Relaxed structures: Pnma NiSi(111) on Fm-3m Au(100)

2 cells of NiSi(111) on 9 of Au(100), with [01-1] along [01-3]; the film is strained by +3.7% and −3.4% in the plane and +0.1% along its normal. The learned potential PET-MAD placed the film on the substrate, for up to three pairs of terminations. DFT then relaxed up to 6 Å on each side of the interface, with the rest of the substrate held and the rest of the film rigid, and the same atoms of each slab alone.

The interface (54 Au, 40 Ni and 40 Si atoms), relaxed in r2SCAN+rVV10:
134
Lattice="2.9074 5.8147 0 -11.6294 2.9074 0 0 0 38.4" pbc="T T F"
Au -4.358 1.448 7.621
Au -1.451 1.448 7.621
Au -10.173 4.355 7.621
Au -7.266 4.355 7.621
Au -4.358 4.355 7.621
Au -1.451 4.355 7.621
Au 1.456 4.355 7.621
Au -7.266 7.262 7.621
Au -4.358 7.262 7.621
Au -8.721 2.9 9.658
Au -5.814 2.9 9.658
Au -2.906 2.9 9.658
Au 0.001 2.9 9.658
Au -8.721 5.807 9.658
Au -5.814 5.807 9.658
Au -2.906 5.807 9.658
Au 0.001 5.807 9.658
Au -8.721 8.715 9.658
Au -4.354 1.457 11.725
Au -1.447 1.457 11.725
Au -10.169 4.364 11.725
Au -7.262 4.364 11.725
Au -4.354 4.364 11.725
Au -1.447 4.364 11.725
Au 1.46 4.364 11.725
Au -7.262 7.271 11.725
Au -4.354 7.271 11.725
Au -8.721 2.905 13.743
Au -8.742 5.844 13.749
Au -5.807 5.804 13.729
Au -0.03 0.036 13.779
Au -5.782 2.862 13.791
Au -2.89 2.874 13.837
Au -0.032 2.926 13.81
Au -2.862 5.774 13.772
Au 0.017 5.814 13.801
Au -7.264 4.377 15.727
Au -10.185 4.353 15.758
Au -4.354 4.397 15.786
Au -4.4 7.215 15.778
Au -7.277 7.282 15.789
Au -4.352 1.309 15.887
Au 1.477 4.399 15.855
Au -1.48 1.423 16.003
Au -1.398 4.327 15.958
Au -5.922 2.845 17.671
Au -8.854 2.903 17.833
Au -3.101 2.937 17.812
Au -8.552 5.77 17.843
Au 0.261 2.904 17.852
Au 2.837 5.699 18.033
Au -5.734 5.85 17.97
Au -2.9 5.782 18.074
Au -0.022 5.883 18.42
Ni -7.277 4.041 19.525
Ni -1.492 2.39 19.615
Si 0.493 1.466 19.962
Si -5.372 2.863 19.997
Si -1.227 4.513 20.177
Si -6.988 6.11 20.225
Si -4.554 6.157 20.212
Ni -3.465 4.134 20.299
Si 1.296 4.764 20.255
Ni -9.26 5.643 20.351
Si -9.016 3.199 20.555
Ni -2.316 6.459 20.622
Ni -8.112 7.979 20.625
Si -3.256 1.759 20.702
Ni -7.058 2.297 21.476
Ni -1.195 0.857 21.569
Ni 0.094 3.172 21.588
Ni -5.731 4.582 21.593
Si -3.727 3.671 22.462
Si -9.543 5.095 22.467
Ni -1.771 4.826 22.605
Ni -7.597 6.274 22.607
Si 0.515 5.09 22.791
Si -5.307 6.528 22.769
Si -2.788 6.856 22.826
Ni -9.218 2.766 22.916
Si -8.593 8.299 22.859
Ni -3.396 1.32 22.973
Si -1.482 2.552 23.133
Si -7.308 3.972 23.118
Ni 0.504 1.584 23.91
Ni -5.308 3.038 23.907
Ni 1.898 3.842 24.175
Ni -3.92 5.306 24.168
Si -1.877 4.401 24.871
Si -7.692 5.855 24.871
Ni 0.04 5.571 25.093
Ni -5.775 7.025 25.093
Si -3.864 1.833 25.219
Si -9.678 3.287 25.219
Si 2.332 5.803 25.298
Si -3.482 7.257 25.298
Ni -1.575 2.062 25.424
Ni -7.39 3.516 25.424
Si 0.343 3.234 25.646
Si -5.472 4.688 25.646
Ni -3.426 3.787 26.367
Ni -9.241 5.241 26.367
Ni -2.051 6.057 26.59
Ni -7.866 7.511 26.59
Si -0.052 5.114 27.364
Si -5.867 6.567 27.364
Ni -1.028 0.489 27.572
Ni -6.843 1.943 27.572
Si -4.562 2.233 27.684
Si -2.049 2.512 27.727
Si -10.377 3.687 27.684
Si -7.864 3.965 27.727
Ni 0.234 2.81 27.905
Ni -5.581 4.264 27.905
Si -3.655 5.47 28.044
Si -9.47 6.923 28.044
Ni -1.694 4.504 28.769
Ni -7.509 5.958 28.769
Ni -3.241 0.952 29.005
Ni -9.056 2.405 29.005
Ni -5.057 2.539 29.92
Ni -10.872 3.993 29.92
Si 1.674 5.844 29.89
Si -4.141 7.298 29.89
Si -2.805 2.944 30.173
Si -8.62 4.397 30.173
Ni -3.994 4.902 30.165
Ni -9.809 6.355 30.165
Si -0.448 2.913 30.32
Si -6.263 4.366 30.32
Si -2.055 6.12 30.495
Si -7.87 7.574 30.495
Ni -0.142 5.027 30.786
Ni -5.956 6.481 30.786

The strained slab of Pnma NiSi(111) alone (40 Ni and 40 Si atoms), relaxed in r2SCAN+rVV10:
80
Lattice="2.9074 5.8147 0 -11.6294 2.9074 0 0 0 25.6" pbc="T T F"
Ni -1.437 2.567 7.222
Ni -7.252 4.021 7.222
Si 0.477 1.476 7.482
Si -5.338 2.93 7.482
Si -1.163 4.692 7.708
Si -6.977 6.145 7.708
Si 1.217 4.663 7.84
Si -4.598 6.117 7.84
Ni -3.417 4.156 7.888
Ni -9.231 5.609 7.888
Si -3.259 1.766 8.145
Si -9.074 3.219 8.146
Ni -2.351 6.527 8.105
Ni -8.166 7.98 8.105
Ni -1.243 0.84 9.018
Ni -7.058 2.294 9.018
Ni 0.14 3.095 9.251
Ni -5.674 4.549 9.251
Si -3.703 3.612 10.003
Si -9.517 5.065 10.003
Ni -1.77 4.809 10.148
Ni -7.585 6.263 10.148
Si 0.516 5.083 10.32
Si -5.299 6.537 10.321
Si -2.779 6.851 10.337
Si -8.594 8.305 10.337
Ni -3.394 1.306 10.49
Ni -9.209 2.76 10.491
Si -1.475 2.501 10.678
Si -7.29 3.954 10.678
Ni 0.531 1.561 11.477
Ni -5.284 3.015 11.477
Ni 1.903 3.83 11.698
Ni -3.912 5.283 11.698
Si -1.871 4.374 12.411
Si -7.685 5.828 12.411
Ni 0.047 5.545 12.633
Ni -5.768 6.998 12.633
Si -3.857 1.806 12.759
Si -9.672 3.26 12.759
Si 2.339 5.776 12.837
Si -3.476 7.23 12.837
Ni -1.568 2.035 12.964
Ni -7.383 3.489 12.964
Si 0.349 3.207 13.186
Si -5.466 4.661 13.186
Ni -3.42 3.76 13.907
Ni -9.235 5.214 13.907
Ni -2.044 6.03 14.13
Ni -7.859 7.484 14.13
Si -0.046 5.087 14.903
Si -5.861 6.541 14.903
Ni -1.022 0.462 15.112
Ni -6.837 1.916 15.112
Si -4.556 2.206 15.224
Si -10.37 3.66 15.224
Si -2.042 2.485 15.267
Si -7.857 3.939 15.267
Ni 0.24 2.783 15.445
Ni -5.575 4.237 15.445
Si -3.648 5.443 15.584
Si -9.463 6.897 15.584
Ni -1.688 4.477 16.309
Ni -7.502 5.931 16.309
Ni -3.234 0.925 16.545
Ni -9.049 2.378 16.545
Si 1.68 5.817 17.43
Si -4.135 7.271 17.43
Ni -5.05 2.512 17.46
Ni -10.865 3.966 17.46
Si -2.799 2.917 17.713
Si -8.614 4.371 17.713
Ni -3.988 4.875 17.704
Ni -9.802 6.329 17.704
Si -0.441 2.886 17.86
Si -6.256 4.34 17.86
Si -2.048 6.094 18.034
Si -7.863 7.547 18.034
Ni -0.135 5.001 18.326
Ni -5.95 6.454 18.326

The interface (54 Au, 40 Ni and 40 Si atoms), relaxed in r2SCAN+rVV10:
134
Lattice="2.9074 5.8147 0 -11.6294 2.9074 0 0 0 38.4" pbc="T T F"
Au -4.358 1.448 7.663
Au -1.451 1.448 7.663
Au -10.173 4.355 7.663
Au -7.266 4.355 7.663
Au -4.358 4.355 7.663
Au -1.451 4.355 7.663
Au 1.456 4.355 7.663
Au -7.266 7.262 7.663
Au -4.358 7.262 7.663
Au -8.721 2.9 9.7
Au -5.814 2.9 9.7
Au -2.906 2.9 9.7
Au 0.001 2.9 9.7
Au -8.721 5.807 9.7
Au -5.814 5.807 9.7
Au -2.906 5.807 9.7
Au 0.001 5.807 9.7
Au -8.721 8.715 9.7
Au -4.354 1.457 11.768
Au -1.447 1.457 11.768
Au -10.169 4.364 11.768
Au -7.262 4.364 11.768
Au -4.354 4.364 11.768
Au -1.447 4.364 11.768
Au 1.46 4.364 11.768
Au -7.262 7.271 11.768
Au -4.354 7.271 11.768
Au -2.971 2.946 13.739
Au 0.036 2.898 13.756
Au -5.775 5.848 13.834
Au -0.102 5.789 13.781
Au -8.679 8.686 13.8
Au -8.677 2.942 13.85
Au -5.845 2.875 13.869
Au -8.663 5.832 13.861
Au -2.93 5.874 13.905
Au -1.552 1.467 15.533
Au -4.37 4.236 15.817
Au 1.313 4.309 15.815
Au -1.497 4.322 15.886
Au -10.121 4.415 15.908
Au -7.166 4.491 15.923
Au -7.12 7.387 15.918
Au -4.314 7.278 16.085
Au -4.478 1.394 16.284
Au -0.364 0.173 17.576
Au -2.43 2.379 17.908
Au -8.547 6.173 17.933
Au -8.543 3.204 17.974
Au -3.148 5.297 18.007
Au -5.637 3.38 18.2
Au -0.184 5.431 18.175
Au 0.36 2.715 18.252
Au -5.768 6.265 18.369
Ni -1.95 7.005 19.489
Ni -7.69 8.342 19.547
Ni -3.552 3.383 19.897
Ni -9.326 4.747 19.895
Si -1.517 2.348 20.21
Si -7.354 3.688 20.177
Si -3.157 5.419 20.583
Si -0.657 5.561 20.619
Si -8.977 6.816 20.555
Ni 0.408 3.564 20.74
Ni -5.44 4.954 20.693
Si -6.465 6.94 20.703
Ni 1.578 5.893 20.856
Ni -4.236 7.328 20.958
Si 0.581 1.223 21.102
Si -5.223 2.681 21.13
Ni -3.162 1.703 21.811
Ni -9.003 3.118 21.816
Ni -1.869 4.001 21.926
Ni -7.683 5.402 21.944
Si 0.139 3.05 22.863
Ni 2.083 4.198 22.943
Si -5.666 4.516 22.854
Ni -3.712 5.669 22.977
Si -1.42 5.933 23.147
Si 1.103 6.25 23.115
Si -7.263 7.358 23.161
Si -4.722 7.715 23.162
Ni -11.156 3.604 23.346
Ni -5.336 2.161 23.356
Si -3.413 3.369 23.483
Si -9.232 4.799 23.482
Ni -1.433 2.426 24.276
Ni -7.236 3.889 24.289
Ni -0.018 4.714 24.542
Ni -5.832 6.164 24.551
Si -3.796 5.255 25.239
Si -9.61 6.709 25.239
Ni -1.878 6.426 25.461
Ni -7.693 7.879 25.461
Si 0.032 1.234 25.587
Si -5.782 2.688 25.587
Si -2.494 0.843 25.665
Si -8.308 2.296 25.665
Ni -3.493 2.917 25.792
Ni -9.308 4.37 25.792
Si -1.576 4.088 26.014
Si -7.391 5.542 26.014
Ni 0.473 3.186 26.747
Ni -5.342 4.64 26.747
Ni 1.846 5.453 26.949
Ni -3.969 6.906 26.949
Si -1.966 5.982 27.741
Si -7.78 7.436 27.741
Ni -2.943 1.349 27.914
Ni -8.758 2.803 27.914
Si -0.658 1.619 28.076
Si -6.473 3.073 28.076
Si -3.97 3.358 28.106
Si -9.784 4.812 28.106
Ni -1.677 3.664 28.269
Ni -7.492 5.118 28.269
Si 0.237 4.88 28.407
Si -5.578 6.334 28.407
Ni -3.589 5.357 29.136
Ni -9.403 6.81 29.136
Ni -5.127 1.797 29.455
Ni -10.942 3.251 29.455
Si -3.221 0.838 30.253
Ni -1.163 1.941 30.306
Si -9.036 2.291 30.253
Ni -6.978 3.394 30.306
Ni -0.056 4.281 30.541
Ni -5.87 5.734 30.541
Si 1.139 2.337 30.595
Si -4.676 3.79 30.595
Si -2.295 3.866 30.594
Si -8.11 5.32 30.594
Si 1.807 5.533 30.754
Si -4.008 6.986 30.754

The strained slab of Pnma NiSi(111) alone (40 Ni and 40 Si atoms), relaxed in r2SCAN+rVV10:
80
Lattice="2.9074 5.8147 0 -11.6294 2.9074 0 0 0 25.6" pbc="T T F"
Ni -1.971 6.945 7.251
Ni -7.786 8.399 7.251
Ni -3.465 3.304 7.572
Ni -9.28 4.757 7.572
Si -1.531 2.281 7.882
Si -7.345 3.735 7.882
Si -3.197 5.385 8.188
Si -9.011 6.838 8.189
Ni 0.385 3.541 8.338
Ni -5.429 4.994 8.338
Si -0.655 5.534 8.253
Si -6.47 6.987 8.252
Ni 1.558 5.883 8.591
Ni -4.256 7.337 8.591
Si 0.573 1.271 8.705
Si -5.241 2.724 8.706
Ni -3.181 1.699 9.484
Ni -8.996 3.153 9.484
Ni -1.847 3.994 9.617
Ni -7.662 5.447 9.617
Si 0.141 3.07 10.484
Si -5.674 4.524 10.484
Ni 2.106 4.208 10.602
Ni -3.709 5.662 10.602
Si -1.422 5.938 10.77
Si 1.094 6.263 10.794
Si -7.237 7.392 10.77
Si -4.721 7.716 10.794
Ni -5.343 2.17 10.957
Ni -11.158 3.624 10.957
Si -3.418 3.368 11.125
Si -9.232 4.822 11.125
Ni -1.417 2.435 11.935
Ni -7.232 3.888 11.935
Ni -0.035 4.71 12.175
Ni -5.849 6.163 12.175
Si -3.809 5.248 12.873
Si -9.624 6.702 12.873
Ni -1.892 6.418 13.095
Ni -7.707 7.872 13.095
Si 0.019 1.226 13.221
Si -5.796 2.68 13.221
Si -2.507 0.835 13.299
Si -8.322 2.289 13.299
Ni -3.507 2.909 13.426
Ni -9.322 4.363 13.426
Si -1.589 4.081 13.647
Si -7.404 5.534 13.647
Ni 0.459 3.179 14.381
Ni -5.355 4.632 14.381
Ni 1.832 5.445 14.583
Ni -3.982 6.899 14.583
Si -1.979 5.975 15.375
Si -7.794 7.429 15.375
Ni -2.957 1.341 15.548
Ni -8.771 2.795 15.548
Si -0.672 1.612 15.71
Si -6.487 3.065 15.71
Si -3.983 3.35 15.74
Si -9.798 4.804 15.74
Ni -1.69 3.657 15.903
Ni -7.505 5.11 15.903
Si 0.223 4.873 16.041
Si -5.591 6.326 16.041
Ni -3.602 5.349 16.77
Ni -9.417 6.803 16.77
Ni -5.14 1.789 17.089
Ni -10.955 3.243 17.089
Si -3.235 0.83 17.887
Ni -1.176 1.933 17.94
Si -9.049 2.284 17.887
Ni -6.991 3.387 17.94
Si 1.125 2.329 18.229
Si -4.689 3.783 18.229
Si -2.308 3.858 18.228
Ni -0.069 4.273 18.175
Si -8.123 5.312 18.228
Ni -5.884 5.727 18.175
Si 1.794 5.525 18.388
Si -4.021 6.979 18.388

The interface (54 Au, 40 Ni and 40 Si atoms), relaxed in r2SCAN+rVV10:
134
Lattice="2.9074 5.8147 0 -11.6294 2.9074 0 0 0 38.4" pbc="T T F"
Au -4.358 1.448 7.439
Au -1.451 1.448 7.439
Au -10.173 4.355 7.439
Au -7.266 4.355 7.439
Au -4.358 4.355 7.439
Au -1.451 4.355 7.439
Au 1.456 4.355 7.439
Au -7.266 7.262 7.439
Au -4.358 7.262 7.439
Au -8.721 2.9 9.476
Au -5.814 2.9 9.476
Au -2.906 2.9 9.476
Au 0.001 2.9 9.476
Au -8.721 5.807 9.476
Au -5.814 5.807 9.476
Au -2.906 5.807 9.476
Au 0.001 5.807 9.476
Au -8.721 8.715 9.476
Au -4.354 1.457 11.543
Au -1.447 1.457 11.543
Au -10.169 4.364 11.543
Au -7.262 4.364 11.543
Au -4.354 4.364 11.543
Au -1.447 4.364 11.543
Au 1.46 4.364 11.543
Au -7.262 7.271 11.543
Au -4.354 7.271 11.543
Au -0.011 0.031 13.596
Au -8.697 2.91 13.565
Au -5.791 2.914 13.619
Au -2.907 2.913 13.618
Au -0.03 2.941 13.616
Au -8.725 5.846 13.561
Au -5.783 5.819 13.583
Au -2.887 5.814 13.611
Au -0.004 5.82 13.602
Au -10.129 4.383 15.563
Au -7.315 4.39 15.611
Au -7.217 7.292 15.583
Au -4.363 1.428 15.695
Au -1.514 1.458 15.677
Au -4.331 4.398 15.657
Au 1.455 4.402 15.663
Au -4.356 7.31 15.675
Au -1.425 4.406 15.753
Au -11.451 2.881 17.535
Au 0.04 2.853 17.619
Au -5.91 3.073 17.611
Au -5.853 5.945 17.641
Au -2.973 2.886 17.732
Au -8.748 5.764 17.726
Au -2.813 5.839 17.806
Au 0.141 5.857 18.144
Au -8.627 2.807 18.55
Si -6.465 1.786 19.626
Si -0.725 0.33 19.714
Si 0.082 3.548 19.931
Ni -10.41 4.479 19.895
Si -5.633 5.042 19.9
Ni -4.536 3.038 19.972
Si -2.293 3.398 20.002
Si -8.091 4.874 19.954
Si -1.34 6.507 20.086
Ni -3.344 5.378 20.34
Ni -9.234 6.787 20.272
Si -7.264 7.894 20.304
Ni 0.537 5.497 21.091
Ni -5.226 6.998 21.129
Ni -6.754 3.462 21.336
Ni -0.967 1.95 21.374
Si -4.767 2.48 22.098
Si -10.571 3.961 22.077
Ni -2.862 3.677 22.284
Ni -8.652 5.146 22.287
Si -0.57 3.942 22.466
Si 1.962 4.29 22.47
Si -6.361 5.42 22.464
Si -3.868 5.737 22.5
Ni -1.594 5.983 22.488
Ni -7.359 7.461 22.61
Si -2.573 1.328 22.789
Si -8.347 2.843 22.794
Ni -0.521 0.45 23.589
Ni -6.338 1.904 23.588
Ni 0.844 2.713 23.809
Ni -4.969 4.161 23.819
Si -2.916 3.238 24.528
Si -8.732 4.699 24.533
Ni -1.01 4.434 24.754
Ni -6.825 5.888 24.754
Si -2.007 6.511 24.88
Si -7.822 7.964 24.88
Si 1.282 4.666 24.958
Si -4.533 6.119 24.958
Ni -2.625 0.925 25.085
Ni -8.44 2.379 25.085
Si -0.708 2.096 25.306
Si -6.523 3.55 25.306
Ni -4.482 2.646 26.011
Ni -10.297 4.099 26.011
Ni -3.09 4.917 26.249
Ni -8.905 6.371 26.249
Si -1.097 3.978 27.036
Si -6.912 5.432 27.036
Ni 0.837 5.17 27.242
Ni -4.977 6.624 27.242
Si -2.696 6.912 27.346
Si -8.51 8.366 27.346
Si -3.089 1.398 27.395
Si -8.904 2.852 27.395
Ni -0.803 1.686 27.564
Ni -6.618 3.14 27.564
Si 1.146 2.847 27.686
Si -4.669 4.301 27.686
Ni -2.689 3.352 28.531
Ni -8.504 4.806 28.531
Ni -1.373 5.635 28.649
Ni -7.187 7.089 28.649
Si 0.671 4.631 29.501
Ni 2.608 5.811 29.546
Si -5.144 6.085 29.501
Ni -3.206 7.265 29.546
Ni 0.852 2.339 29.828
Ni -4.963 3.793 29.828
Si -3.894 1.807 29.869
Si -1.383 1.933 29.946
Si -9.708 3.261 29.869
Si -7.197 3.386 29.946
Si -3.023 5.044 30.218
Si -8.838 6.497 30.218
Ni -1.12 3.997 30.586
Ni -6.934 5.451 30.586
Ni 0.291 6.246 30.965
Ni -5.524 7.699 30.965

The strained slab of Pnma NiSi(111) alone (40 Ni and 40 Si atoms), relaxed in r2SCAN+rVV10:
80
Lattice="2.9074 5.8147 0 -11.6294 2.9074 0 0 0 25.6" pbc="T T F"
Si -0.541 0.393 7.156
Si -6.356 1.847 7.156
Si 0.113 3.584 7.347
Si -5.702 5.038 7.347
Ni -4.505 3.113 7.433
Si -2.289 3.506 7.371
Ni -10.32 4.567 7.433
Si -8.104 4.96 7.371
Si -1.313 6.566 7.648
Si -7.128 8.019 7.649
Ni -3.386 5.446 7.668
Ni -9.201 6.9 7.668
Ni 0.571 5.582 8.486
Ni -5.243 7.036 8.486
Ni -0.941 2.021 8.82
Ni -6.756 3.474 8.819
Si -4.761 2.519 9.547
Si -10.576 3.972 9.547
Ni -2.835 3.733 9.721
Ni -8.65 5.187 9.721
Si -0.544 4.014 9.85
Si -6.359 5.468 9.85
Si 1.957 4.335 9.868
Si -3.857 5.789 9.869
Ni -1.573 6.035 10.021
Ni -7.387 7.489 10.021
Si -2.554 1.392 10.211
Si -8.368 2.846 10.211
Ni -0.536 0.487 11.035
Ni -6.351 1.941 11.035
Ni 0.829 2.749 11.223
Ni -4.985 4.203 11.224
Si -2.932 3.276 11.955
Si -8.747 4.729 11.955
Ni -1.023 4.461 12.174
Ni -6.838 5.914 12.174
Si -2.019 6.537 12.3
Si -7.834 7.991 12.3
Si 1.27 4.692 12.379
Si -4.545 6.146 12.379
Ni -2.638 0.952 12.505
Ni -8.452 2.405 12.505
Si -0.72 2.123 12.727
Si -6.535 3.577 12.727
Ni -4.494 2.672 13.431
Ni -10.309 4.126 13.431
Ni -3.103 4.944 13.669
Ni -8.917 6.397 13.669
Si -1.11 4.005 14.456
Si -6.924 5.458 14.456
Ni 0.825 5.197 14.663
Ni -4.99 6.65 14.663
Si -3.102 1.425 14.815
Si -8.916 2.878 14.815
Si -2.708 6.939 14.766
Si -8.523 8.393 14.766
Ni -0.816 1.712 14.985
Ni -6.63 3.166 14.985
Si 1.133 2.874 15.106
Si -4.681 4.328 15.106
Ni -2.702 3.378 15.952
Ni -8.516 4.832 15.952
Ni -1.385 5.662 16.07
Ni -7.2 7.115 16.07
Si 0.658 4.658 16.921
Si -5.157 6.111 16.921
Ni 2.596 5.838 16.967
Ni -3.219 7.292 16.967
Ni 0.84 2.366 17.248
Ni -4.975 3.819 17.248
Si -3.906 1.834 17.289
Si -9.721 3.288 17.289
Si -1.395 1.959 17.366
Si -7.21 3.413 17.366
Si -3.035 5.07 17.638
Si -8.85 6.524 17.638
Ni -1.132 4.024 18.006
Ni -6.947 5.478 18.006
Ni 0.279 6.272 18.386
Ni -5.536 7.726 18.386
